Relaxed structures: Im-3m Na(111) on P63/mmc TaS2(0001)

4 cells of Na(111) on 13 of TaS2(0001), with [1-10] along [7-5-20]; the film is strained by +1.2% and +1.2% in the plane and −0.5% along its normal. The learned potential PET-MAD placed the film on the substrate, for up to three pairs of terminations. DFT then relaxed up to 6 Å on each side of the interface, with the rest of the substrate held and the rest of the film rigid, and the same atoms of each slab alone.

The interface (Na40S52Ta26), relaxed in r2SCAN+rVV10:
118
Lattice="-3.322 11.5076 0 -8.3049 -8.6307 0 0 0 34.56" pbc="T T F"
S -8.31 -6.707 6.853
S -6.649 -3.83 6.853
S -8.31 -0.953 6.853
S -4.988 -0.953 6.853
S -1.666 -0.953 6.853
S -9.971 1.924 6.853
S -6.649 1.924 6.853
S -3.327 1.924 6.853
S -8.31 4.801 6.853
S -4.988 4.801 6.853
S -1.666 4.801 6.853
S -6.649 7.677 6.853
S -3.327 7.677 6.853
Ta -6.647 -5.746 8.412
Ta -8.308 -2.869 8.412
Ta -4.986 -2.869 8.412
Ta -9.969 0.008 8.412
Ta -6.647 0.008 8.412
Ta -3.325 0.008 8.412
Ta -0.003 0.008 8.412
Ta -8.308 2.885 8.412
Ta -4.986 2.885 8.412
Ta -1.664 2.885 8.412
Ta -6.647 5.762 8.412
Ta -3.325 5.762 8.412
Ta -4.986 8.638 8.412
S -8.306 -6.702 9.958
S -6.645 -3.825 9.958
S -8.306 -0.948 9.958
S -4.984 -0.948 9.958
S -1.662 -0.948 9.958
S -9.967 1.929 9.958
S -6.645 1.929 9.958
S -3.323 1.929 9.958
S -8.306 4.806 9.958
S -4.984 4.806 9.958
S -1.662 4.806 9.958
S -6.645 7.683 9.958
S -3.323 7.683 9.958
S -8.301 -4.781 12.9
S -4.973 -4.783 12.886
S -9.97 -1.909 12.897
S -6.654 -1.891 12.896
S -3.323 -1.887 12.884
S -8.3 0.968 12.888
S -4.992 0.984 12.909
S -1.667 0.987 12.891
S -9.96 3.865 12.887
S -6.63 3.853 12.901
S -3.327 3.856 12.914
S -4.969 6.729 12.896
S -3.32 9.616 12.878
Ta -8.305 -8.599 14.398
Ta -6.634 -5.723 14.417
Ta -8.312 -2.862 14.412
Ta -4.991 -2.86 14.392
Ta -9.975 0.023 14.402
Ta -6.645 0.032 14.428
Ta -3.338 0.04 14.416
Ta -8.308 2.894 14.398
Ta -4.983 2.889 14.439
Ta -1.664 2.904 14.419
Ta -6.63 5.786 14.414
Ta -3.322 5.776 14.434
Ta -4.98 8.657 14.396
S -8.295 -4.769 16.017
S -4.95 -4.763 15.989
S -9.959 -1.894 15.996
S -6.655 -1.916 15.998
S -3.331 -1.899 15.953
S -8.335 0.976 15.982
S -1.657 0.988 15.981
S -9.974 3.843 15.989
S -6.662 3.855 15.98
S -3.31 3.85 16.022
S -4.981 6.775 16.011
S -3.314 9.631 15.979
S -4.979 0.981 16.05
Na -1.759 -0.927 17.817
Na -5.055 4.819 17.828
Na -6.492 -5.775 17.889
Na -4.902 -2.752 17.937
Na -6.801 -0.049 17.908
Na -8.233 2.875 17.934
Na -1.609 2.819 17.989
Na -3.097 7.833 17.999
Na -8.492 -2.839 18.098
Na -4.437 1.631 18.931
Na -10.982 3.011 19.899
Na -6.31 7.118 19.931
Na -8.471 0.488 20.907
Na -3.49 5.005 20.897
Na -2.695 -0.855 21.05
Na -6.68 -4.975 21.059
Na -7.272 3.906 21.515
Na -5.89 -1.694 21.671
Na -1.583 2.393 21.886
Na -3.39 8.389 21.964
Na -9.079 -2.713 23.25
Na -4.926 1.602 23.25
Na -10.739 3.04 23.25
Na -6.587 7.356 23.25
Na -6.586 -5.108 24.479
Na -2.433 -0.793 24.479
Na -8.247 0.645 24.479
Na -4.094 4.961 24.479
Na -5.752 -1.749 25.801
Na -1.6 2.567 25.801
Na -7.413 4.005 25.801
Na -3.261 8.321 25.801
Na -9.073 -2.702 26.769
Na -4.92 1.614 26.769
Na -10.734 3.052 26.769
Na -6.581 7.367 26.769
Na -6.574 -5.101 27.908
Na -2.422 -0.786 27.908
Na -8.235 0.653 27.908
Na -4.083 4.968 27.908

The strained slab of Im-3m Na(111) alone (Na40), relaxed in r2SCAN+rVV10:
40
Lattice="-3.322 11.5076 0 -8.3049 -8.6307 0 0 0 24" pbc="T T F"
Na -6.614 -5.369 6.769
Na -2.454 -0.627 6.765
Na -8.161 0.774 6.801
Na -4.16 4.76 6.825
Na -3.292 8.29 7.847
Na -5.779 -1.83 7.926
Na -1.587 2.588 8.158
Na -7.398 4.025 8.19
Na -9.084 -2.706 8.898
Na -10.761 2.962 8.904
Na -6.568 7.386 8.906
Na -4.913 1.54 8.977
Na -2.453 -0.756 10.249
Na -6.588 -5.124 10.253
Na -8.255 0.627 10.258
Na -4.085 4.96 10.278
Na -5.754 -1.748 11.5
Na -3.273 8.345 11.464
Na -1.606 2.562 11.607
Na -7.42 3.982 11.608
Na -9.074 -2.706 12.577
Na -4.921 1.609 12.577
Na -10.735 3.048 12.577
Na -6.583 7.363 12.577
Na -6.581 -5.101 13.806
Na -2.429 -0.786 13.806
Na -8.242 0.652 13.806
Na -4.09 4.968 13.806
Na -5.748 -1.741 15.128
Na -1.595 2.574 15.128
Na -7.409 4.012 15.128
Na -3.256 8.328 15.128
Na -9.068 -2.695 16.096
Na -4.916 1.621 16.096
Na -10.729 3.059 16.096
Na -6.577 7.375 16.096
Na -6.569 -5.094 17.235
Na -2.417 -0.779 17.235
Na -8.23 0.66 17.235
Na -4.078 4.975 17.235
